Relaxed surfaces of LiIrZn3Pd3 (R-3m)

Miller indices refer to the conventional cell with roughly a = 8.5 Å, c = 5.2 Å. A slab's termination, or an adsorbate's site, needn't be the most stable one. Unless it was free, the lattice is the bulk crystal's, which may come from another functional.

A (10-11) slab (2 Ir, 2 Li, 6 Pd and 6 Zn atoms), relaxed in RPBE with the first 8 atoms held:
16
Lattice="5.2899 0 0 -1.7436 4.9943 0 0 0 20.8434" pbc="T T F"
Li 0.015 0.021 5.8
Zn 1.772 2.496 5.909
Pd 2.64 0.007 5.989
Pd -0.863 2.495 5.989
Ir 0.901 1.269 8.084
Zn 3.546 1.269 8.084
Zn 0.03 3.767 8.084
Pd 2.674 3.767 8.084
Zn 0.053 0.074 10.218
Li 1.786 2.516 10.234
Pd 2.683 0.039 10.277
Pd -0.848 2.546 10.277
Ir 2.72 3.831 12.265
Pd 0.925 1.303 12.393
Zn 3.555 1.326 12.534
Zn 0.08 3.793 12.534

A (10-11) slab with C added as an adsorbate (1 C, 2 Ir, 2 Li, 6 Pd and 6 Zn atoms), relaxed in RPBE with the first 8 atoms held:
17
Lattice="5.2899 0 0 -1.7436 4.9943 0 0 0 20.8434" pbc="T T F"
Li 0.015 0.021 5.8
Zn 1.772 2.496 5.909
Pd 2.64 0.007 5.989
Pd -0.863 2.495 5.989
Ir 0.901 1.269 8.084
Zn 3.546 1.269 8.084
Zn 0.03 3.767 8.084
Pd 2.674 3.767 8.084
Zn 0.059 0.105 10.173
Li 1.735 2.468 10.259
Pd 4.378 2.558 10.322
Pd 0.951 4.993 10.323
Ir 2.7 3.833 12.352
Pd 0.815 1.169 12.583
Zn 3.5 1.253 12.587
Zn 0 3.73 12.585
C 1.859 2.647 13.41

A (10-11) slab with C added as an adsorbate (1 C, 2 Ir, 2 Li, 6 Pd and 6 Zn atoms), relaxed in RPBE with the first 8 atoms held:
17
Lattice="5.2899 0 0 -1.7436 4.9943 0 0 0 20.8434" pbc="T T F"
Li 0.015 0.021 5.8
Zn 1.772 2.496 5.909
Pd 2.64 0.007 5.989
Pd -0.863 2.495 5.989
Ir 0.901 1.269 8.084
Zn 3.546 1.269 8.084
Zn 0.03 3.767 8.084
Pd 2.674 3.767 8.084
Zn 0.074 0.102 10.209
Li 1.75 2.464 10.156
Pd 2.718 0.022 10.317
Pd -0.874 2.572 10.318
Ir 2.708 3.811 12.328
Pd 0.997 1.406 12.587
Zn 3.58 1.378 12.564
Zn 0.123 3.837 12.566
C 3.513 4.943 13.46
